Relaxed surfaces of FeIrO4 (Cmmm)

Miller indices refer to the conventional cell with roughly a = 6.3 Å, b = 6.4 Å, c = 3.1 Å. A slab's termination, or an adsorbate's site, needn't be the most stable one. Unless it was free, the lattice is the bulk crystal's, which may come from another functional.

A (010) slab (3 Fe, 3 Ir and 12 O atoms, net moment 9.2 μB), relaxed in r2SCAN:
18
Lattice="3.0865 0 0 0 6.3057 0 0 0 23.27" pbc="T T F"
O 0 0 7.147
Ir 1.543 0 8.34
O 1.543 1.936 8.291
O 1.543 4.37 8.291
Fe 0 3.153 8.502
O 0 0 9.615
O 0 3.153 10.404
Fe 0 0 11.635
O 1.543 1.251 11.635
Ir 1.543 3.153 11.635
O 1.543 5.055 11.635
O 0 3.153 12.866
O 0 0 13.655
Fe 0 3.153 14.768
Ir 1.543 0 14.93
O 1.543 1.936 14.979
O 1.543 4.37 14.979
O 0 0 16.123

A (010) slab with O added as an adsorbate (6 Fe, 6 Ir and 25 O atoms, net moment 17.7 μB), relaxed in r2SCAN with the first 22 atoms held:
37
Lattice="6.173 0 0 0 6.3057 0 0 0 23.27" pbc="T T F"
O 0 0 5.897
O 3.087 0 5.897
O 1.543 1.936 7.041
O 4.63 1.936 7.041
O 1.543 4.37 7.041
O 4.63 4.37 7.041
Ir 1.543 0 7.09
Ir 4.63 0 7.09
Fe 0 3.153 7.252
Fe 3.087 3.153 7.252
O 0 0 8.365
O 3.087 0 8.365
O 0 3.153 9.154
O 3.087 3.153 9.154
Fe 0 0 10.385
Fe 3.087 0 10.385
O 1.543 1.251 10.385
O 4.63 1.251 10.385
Ir 1.543 3.153 10.385
Ir 4.63 3.153 10.385
O 1.543 5.055 10.385
O 4.63 5.055 10.385
O 0 3.153 11.637
O 3.087 3.153 11.583
O 0 0.001 12.378
O 3.087 0.002 12.37
Fe 3.087 3.156 13.486
Ir 1.554 0.002 13.639
Ir 4.619 0.002 13.639
O 1.588 1.921 13.597
O 4.585 1.921 13.597
O 1.588 4.388 13.595
O 4.585 4.388 13.595
Fe 0 3.154 13.714
O 0 0.001 14.791
O 3.087 0 14.845
O 0 3.155 15.321

A (010) slab with O2H added as an adsorbate (6 Fe, 1 H, 6 Ir and 26 O atoms, net moment 17.4 μB), relaxed in r2SCAN with the first 22 atoms held:
39
Lattice="6.173 0 0 0 6.3057 0 0 0 23.27" pbc="T T F"
O 0 0 5.897
O 3.087 0 5.897
O 1.543 1.936 7.041
O 4.63 1.936 7.041
O 1.543 4.37 7.041
O 4.63 4.37 7.041
Ir 1.543 0 7.09
Ir 4.63 0 7.09
Fe 0 3.153 7.252
Fe 3.087 3.153 7.252
O 0 0 8.365
O 3.087 0 8.365
O 0 3.153 9.154
O 3.087 3.153 9.154
Fe 0 0 10.385
Fe 3.087 0 10.385
O 1.543 1.251 10.385
O 4.63 1.251 10.385
Ir 1.543 3.153 10.385
Ir 4.63 3.153 10.385
O 1.543 5.055 10.385
O 4.63 5.055 10.385
O 3.086 3.144 11.624
O 0 3.152 11.624
O 0 0.018 12.412
O 3.086 0.029 12.418
Fe 0 3.185 13.519
Fe 3.086 3.161 13.518
Ir 1.579 0.016 13.657
Ir 4.594 0.016 13.657
O 1.556 4.387 13.731
O 4.616 4.387 13.73
O 1.534 1.951 13.792
O 4.639 1.951 13.791
O 3.087 0.003 14.884
O 0 6.231 14.963
H 0 0.627 15.626
O 6.164 3.391 16.102
O 6.161 2.398 16.794
